Relaxed surfaces of GeCo5 (Cmme)

Miller indices refer to the conventional cell with roughly a = 8.4 Å, b = 4.0 Å, c = 8.1 Å. A slab's termination, or an adsorbate's site, needn't be the most stable one. Unless it was free, the lattice is the bulk crystal's, which may come from another functional.

A (001) slab (20 Co and 4 Ge atoms, net moment 36.1 μB), relaxed in r2SCAN:
24
Lattice="4.0125 0 0 2.0063 4.1825 0 0 0 28.2313" pbc="T T F"
Ge 1.003 0 6.891
Co 3.009 1.409 7.171
Co 5.016 2.773 7.171
Co 3.009 0 9.113
Co 1.003 1.375 9.063
Co 3.009 2.807 9.063
Co 1.003 0 11.052
Co 3.009 1.427 11.055
Co 5.016 2.756 11.055
Ge 3.009 0 13.011
Co 1.003 1.368 13.127
Co 3.009 2.814 13.127
Co 3.009 1.368 15.104
Co 5.016 2.814 15.104
Ge 1.003 0 15.22
Co 3.009 0 17.179
Co 1.003 1.427 17.176
Co 3.009 2.756 17.176
Co 1.003 0 19.119
Co 3.009 1.375 19.168
Co 5.016 2.807 19.168
Co 1.003 1.409 21.061
Co 3.009 2.773 21.061
Ge 3.009 0 21.341

A (312) slab (70 Co and 14 Ge atoms, net moment 125 μB), relaxed in r2SCAN:
84
Lattice="7.3293 0 0 -0.7392 9.3097 0 0 0 26.0642" pbc="T T F"
Ge -0.064 8.502 6.743
Ge 2.659 1.898 6.827
Co 0.195 1.658 7.052
Co 5.046 1.746 7.148
Co 1.695 4.091 7.105
Co 3.269 6.423 7.096
Co 4.895 8.721 7.129
Co 2.406 8.807 7.073
Co 6.604 4.013 7.161
Co 4.148 4.097 7.165
Co 0.892 6.339 7.166
Co 5.76 6.362 7.182
Co 1.628 0.636 8.988
Co 4.05 0.616 9.039
Ge 6.529 0.668 9.036
Co 3.25 2.944 9.042
Co 0.808 2.969 9.019
Co 2.443 5.24 9.014
Co -0.024 5.261 9.04
Ge 4.127 7.524 9.023
Co 5.691 2.965 9.073
Co 4.896 5.221 9.087
Co 1.67 7.632 9.062
Co 6.582 7.634 9.057
Co -0.029 1.823 11.031
Co 2.395 1.835 11.001
Co 1.606 4.105 11.03
Co 4.025 4.104 11.031
Ge 0.819 6.391 11.014
Co 3.244 6.476 11.02
Co 0.055 8.805 11.031
Co 4.916 8.798 10.999
Co 4.851 1.839 11.076
Co 6.486 4.108 11.051
Co 5.718 6.474 11.069
Ge 2.485 8.868 11.086
Co 1.579 0.724 13.046
Co 6.45 0.703 13.015
Co 0.745 2.992 12.998
Co 3.194 2.954 13.018
Co 5.653 2.975 13.049
Ge 4.845 5.253 12.998
Co -0.05 5.357 13.04
Co 4.085 7.631 13.024
Co 1.615 7.66 13.008
Co 4.028 0.686 13.066
Co 2.419 5.328 13.057
Ge 6.518 7.735 13.066
Co -0.077 1.839 14.988
Co 4.802 1.855 15.034
Ge 1.549 4.12 14.978
Co 3.979 4.183 15.033
Co 0.79 6.512 15.044
Co 5.646 6.514 14.995
Co 0.009 8.884 15.034
Co 2.429 8.883 15.034
Co 4.877 8.88 15.013
Co 2.379 1.843 15.063
Co 6.448 4.19 15.065
Ge 3.215 6.597 15.051
Co 1.524 0.734 17.022
Co 3.966 0.709 17.045
Co 6.411 0.713 16.991
Ge 5.574 3.01 17.028
Co 0.723 3.062 17.025
Co 2.364 5.356 17.002
Co 4.781 5.354 17.007
Ge -0.093 5.464 17.041
Co 4.058 7.726 17.024
Co 6.467 7.767 16.977
Co 3.146 3.042 17.077
Co 1.591 7.748 17.05
Co 7.057 1.932 18.916
Co 6.468 4.267 18.935
Co 3.142 6.649 18.899
Co 5.604 6.626 18.882
Co -0.113 8.89 18.899
Co 4.76 8.975 18.904
Co 4.578 2.02 19.012
Co 1.629 4.18 18.991
Co 0.765 6.565 18.969
Co 2.339 8.897 18.959
Ge 2.114 1.78 19.238
Ge 4.098 4.486 19.321

A (203) slab (60 Co and 12 Ge atoms, net moment 107.7 μB), relaxed in r2SCAN:
72
Lattice="4.0125 0 0 2.0063 14.9378 0 0 0 28.063" pbc="T T F"
Ge 1.003 3.751 7.08
Co 3.009 0.37 7.324
Co 3.009 4.907 7.863
Co 1.003 1.494 8.072
Ge 3.009 11.859 8.166
Co 5.016 13.108 8.307
Co 3.009 9.552 8.549
Co 3.009 2.684 8.615
Co 1.003 6.01 8.579
Co 3.009 14.225 8.768
Ge 3.009 7.249 8.988
Co 5.016 10.76 9.1
Co 1.003 3.846 9.525
Co 3.009 0.428 9.633
Co 5.016 8.457 9.859
Co 3.009 5.054 10.211
Co 1.003 1.638 10.418
Co 5.016 13.074 10.604
Co 3.009 9.683 10.798
Co 1.003 6.239 10.97
Co 3.009 2.838 11.103
Co 3.009 14.265 11.266
Ge 5.016 10.858 11.511
Co 3.009 7.426 11.61
Co 1.003 3.982 11.891
Ge 3.009 0.587 11.998
Co 3.009 12.023 12.214
Co 5.016 8.585 12.371
Co 3.009 5.186 12.589
Co 1.003 1.677 12.83
Co 5.016 13.22 12.985
Co 3.009 9.748 13.239
Co 1.003 6.384 13.378
Co 3.009 2.916 13.609
Ge 3.009 14.314 13.785
Co 5.016 10.942 13.983
Co 3.009 7.509 14.08
Ge 1.003 4.137 14.278
Co 3.009 0.597 14.454
Co 3.009 12.067 14.685
Co 5.016 8.703 14.824
Co 3.009 5.231 15.078
Co 1.003 1.836 15.232
Co 5.016 13.265 15.474
Co 3.009 9.866 15.692
Co 1.003 6.428 15.849
Ge 3.009 2.926 16.065
Co 3.009 14.469 16.172
Co 5.016 11.025 16.453
Ge 3.009 7.593 16.552
Co 1.003 4.186 16.797
Co 3.009 0.676 16.96
Co 3.009 12.212 17.093
Co 5.016 8.768 17.265
Co 3.009 5.377 17.459
Co 1.003 1.875 17.645
Co 5.016 13.397 17.852
Co 3.009 9.994 18.204
Co 3.009 3.085 18.43
Co 3.009 14.605 18.538
Co 3.009 7.691 18.963
Ge 5.016 11.202 19.075
Co 1.003 4.226 19.295
Co 3.009 0.829 19.448
Co 5.016 8.899 19.514
Co 3.009 12.441 19.484
Co 3.009 5.343 19.756
Ge 1.003 6.592 19.897
Co 1.003 2.02 19.991
Co 5.016 13.544 20.2
Co 3.009 3.143 20.739
Ge 3.009 14.7 20.983

A (112) slab (60 Co and 12 Ge atoms, net moment 108.1 μB), relaxed in r2SCAN:
72
Lattice="4.6388 0 0 3.4708 10.8653 0 0 0 30.1675" pbc="T T F"
Ge 3.122 5.16 7.092
Ge 4.757 10.26 7.159
Co 3.933 7.692 7.27
Co 5.512 4.504 7.912
Co 6.368 6.958 8.042
Co 7.213 9.554 8.03
Co 2.573 0.649 8.847
Co 3.34 3.447 8.825
Co 4.272 6.161 8.994
Co 5.134 8.779 8.989
Ge 1.146 2.549 9.346
Co 3.89 10.82 9.591
Co 2.127 5.33 9.8
Co 2.982 8.018 9.795
Co 3.82 1.806 10.558
Co 4.648 4.437 10.616
Co 6.449 9.978 10.636
Co 5.526 7.185 10.732
Co 1.687 1.017 11.424
Co 2.499 3.643 11.452
Co 4.288 9.204 11.483
Co 3.43 6.353 11.551
Ge 4.243 0.255 12.384
Co 5.062 2.897 12.409
Co 5.908 5.513 12.403
Ge 6.844 8.274 12.389
Co 2.927 2.082 13.269
Co 3.751 4.727 13.269
Co 4.705 7.53 13.316
Co 5.6 10.246 13.264
Co 0.838 1.287 14.188
Co 1.683 3.925 14.202
Co 2.532 6.698 14.203
Co 3.428 9.451 14.161
Ge 5.051 5.807 15.019
Co 3.354 0.508 15.103
Co 4.189 3.13 15.064
Ge 5.962 8.695 15.148
Co 2.065 2.351 15.98
Co 2.946 5.052 16.006
Co 3.842 7.805 15.965
Co 4.691 10.577 15.966
Co 4.616 1.555 16.899
Co 5.413 4.257 16.903
Co 6.308 6.973 16.852
Co 7.262 9.776 16.899
Co 2.48 0.74 17.758
Ge 3.299 3.383 17.783
Ge 4.168 6.229 17.778
Co 5.105 8.99 17.765
Co 2.945 8.149 18.616
Co 1.217 2.62 18.743
Co 2.086 5.299 18.684
Co 3.875 10.859 18.715
Co 5.487 7.318 19.436
Co 4.564 4.525 19.532
Co 3.722 1.832 19.61
Co 6.364 10.066 19.552
Co 3.392 6.484 20.373
Co 4.247 9.173 20.368
Co 2.485 3.683 20.576
Ge 1.758 1.088 20.821
Co 5.879 5.724 21.179
Co 6.741 8.342 21.174
Co 4.202 0.191 21.343
Co 4.969 2.988 21.32
Co 3.8 4.948 22.138
Co 4.645 7.544 22.125
Co 5.501 9.999 22.255
Co 2.441 6.81 22.897
Ge 1.617 4.243 23.008
Ge 3.252 9.343 23.075
